Relaxed surfaces of Zn3N2 (P-3m1)

Miller indices refer to the conventional cell with roughly a = 3.4 Å, c = 19.0 Å. A slab's termination, or an adsorbate's site, needn't be the most stable one. Unless it was free, the lattice is the bulk crystal's, which may come from another functional.

A (01-11) slab (24 N and 36 Zn atoms), relaxed in r2SCAN with the first 28 atoms held:
60
Lattice="3.4334 0 0 -1.7167 19.2469 0 0 0 25.363" pbc="T T F"
Zn 0 5.098 10.559
Zn 1.717 11.439 10.571
N 0 2.741 10.928
N 1.717 9.191 10.922
N 0 15.522 10.936
Zn 0 0.919 11.213
Zn 1.717 7.379 11.206
Zn 0 13.705 11.22
N 1.717 5.562 11.49
N 0 11.894 11.503
N 1.717 18.344 11.498
Zn 0 9.645 11.854
Zn 1.717 15.986 11.866
Zn 0 18.236 12.518
Zn 0 3.308 12.845
Zn 1.717 5.557 13.497
Zn 0 11.899 13.508
N 1.717 3.2 13.865
N 0 9.65 13.86
N 1.717 15.981 13.873
Zn 0 7.838 14.143
Zn 1.717 1.378 14.15
Zn 1.717 14.165 14.157
N 0 6.022 14.427
N 1.717 12.353 14.441
N 0 18.803 14.435
Zn 1.717 10.104 14.792
Zn 0 16.446 14.804
Zn 0 2.745 7.3
Zn 1.717 4.681 7.862
Zn 0 10.845 7.944
N 1.717 2.283 7.957
Zn 0 7.06 7.989
N 0 8.846 7.985
Zn 1.717 0.378 8.099
N 1.717 15.147 8.238
Zn 1.717 13.358 8.318
N 0 5.24 8.428
N 1.717 11.523 8.499
N 0 17.933 8.667
Zn 0 15.75 8.821
Zn 1.717 9.038 8.948
Zn 1.717 17.87 9.538
Zn 1.717 2.723 9.985
Zn 1.717 18.821 15.378
Zn 1.717 3.673 15.825
Zn 1.717 12.505 16.415
Zn 0 5.794 16.542
N 0 3.61 16.696
N 1.717 10.021 16.864
N 0 16.303 16.935
Zn 1.717 8.185 17.045
N 1.717 6.397 17.125
Zn 0 1.918 17.264
N 0 0.013 17.406
Zn 0 10.698 17.419
N 0 12.698 17.378
Zn 0 14.483 17.374
Zn 1.717 16.863 17.501
Zn 0 18.799 18.063
